Relaxed structures: W on InGaP2(001)

The contact is strained to fit the semiconductor's face, in one or more orientations, and the learned potential PET-MAD chose the terminations. DFT then relaxed each cell, with the semiconductor's middle held.

A periodic cell with two interfaces (Ga17In20P42W64), relaxed in r2SCAN:
143
Lattice="4.002 8.0041 0 -8.0041 4.002 0 -1.4943 2.9881 34.8177" pbc="T T T"
P -6.003 4.002 0
P -2.001 4.002 0
P 2.001 4.002 0
P -2.001 8.004 0
P 2.001 8.004 0
In -2.001 2.001 1.549
In -6.003 6.003 1.549
In -2.001 6.003 1.549
In 2.001 6.003 1.549
In -2.001 10.005 1.549
P 0 2.001 3.098
P -4.002 6.003 3.098
P 0 6.003 3.098
P -4.002 10.005 3.098
P 0 10.005 3.098
Ga -4.002 4.002 4.406
Ga 0 4.002 4.406
Ga -4.002 8.004 4.406
Ga 0 8.004 4.406
Ga -4.002 12.006 4.406
P -6.02 4.053 5.66
P -1.962 7.941 5.735
P 1.994 7.994 5.746
P -6.002 8.074 5.73
P -2.016 4.061 5.786
In -6.594 6.055 7.124
In -1.458 2.013 7.213
In -1.968 10.013 7.151
In 1.769 6.04 7.426
In -1.583 6.018 7.472
P -4.125 8.994 8.953
Ga -3.632 6.746 9.143
Ga -1.536 11.019 9.475
P 0.567 5.029 9.693
P -6.377 5.94 9.729
P 2.558 8.885 9.688
P -2.548 3.945 9.761
P -0.566 8.022 9.791
W -1.473 5.944 10.732
W -0.487 3.005 10.82
W 1.479 6.99 10.829
W -4.452 4.973 10.907
W -5.511 8.026 10.856
W -2.573 8.976 10.908
W 0.574 9.951 10.859
W -3.519 12.037 10.918
W -2.469 3.977 12.441
W 0.505 4.973 12.439
W -6.502 5.988 12.445
W -3.487 6.997 12.404
W -0.49 7.958 12.431
W -1.491 10.962 12.415
W 2.513 8.989 12.453
W -4.519 10.005 12.45
W -0.489 2.981 14.011
W -4.49 4.986 14.019
W -1.494 5.984 13.999
W 1.5 6.993 14.014
W -5.49 7.994 14.019
W -2.492 8.992 14.031
W 0.511 9.991 14.009
W -3.491 11.988 14.03
W -2.492 3.986 15.575
W 0.507 4.991 15.579
W -6.488 5.99 15.574
W -3.492 6.987 15.562
W -0.493 7.994 15.574
W 2.51 8.991 15.585
W -4.493 9.99 15.582
W -1.489 10.991 15.561
W -0.492 2.99 17.18
W -4.489 4.994 17.18
W -1.493 5.993 17.175
W 1.513 6.991 17.183
W -5.493 7.989 17.178
W -2.493 8.989 17.184
W 0.506 9.993 17.173
W -3.487 11.994 17.174
W -2.494 3.998 18.742
W -6.489 5.995 18.737
W -3.492 6.991 18.721
W -0.494 7.989 18.738
W -4.492 9.986 18.745
W -1.491 10.994 18.707
W 0.511 4.989 18.771
W 2.511 8.993 18.751
W -0.498 3.015 20.34
W -4.485 4.994 20.341
W -1.477 5.984 20.317
W 1.521 6.964 20.341
W -5.505 7.998 20.317
W -2.497 8.988 20.342
W 0.54 9.988 20.286
W -3.522 12 20.284
W -1.492 10.996 21.73
W -3.49 6.994 21.802
W -6.56 6.007 21.875
W -0.426 7.976 21.873
W 2.51 8.994 21.945
W -2.463 3.989 21.983
W -4.514 9.995 21.987
W 0.511 4.993 22.15
P -1.562 6.132 22.975
P -5.42 7.851 22.972
P 0.356 10.06 22.971
P -3.335 11.924 22.979
P -8.504 6.956 23.14
P 1.524 7.028 23.138
In -3.331 4.609 24.7
In -3.654 9.378 24.704
In -7.495 8.992 25.026
In -7.468 5.41 25.094
In 0.473 8.559 25.086
P -5.329 4.989 26.375
P -1.658 8.997 26.376
P -1.534 4.981 26.519
P -5.453 9.002 26.52
P -5.5 12.994 26.561
Ga -1.493 10.995 27.721
Ga -5.428 6.975 27.767
Ga -1.561 7.01 27.767
Ga -1.509 3.004 27.853
Ga -5.481 10.979 27.853
P -7.461 6.978 29.081
P -3.494 6.99 29.126
P 0.472 7.003 29.081
P -3.46 10.996 29.1
P 0.473 10.989 29.101
In -3.495 4.989 30.653
In -7.497 8.991 30.653
In -3.495 8.991 30.653
In 0.507 8.991 30.653
In -3.495 12.993 30.653
P -5.496 4.989 32.202
P -1.494 4.989 32.202
P -5.496 8.991 32.202
P -1.494 8.991 32.202
P -5.496 12.993 32.202
Ga -1.494 2.988 33.51
Ga -5.496 6.99 33.51
Ga -1.494 6.99 33.51
Ga -5.496 10.992 33.51
Ga -1.494 10.992 33.51
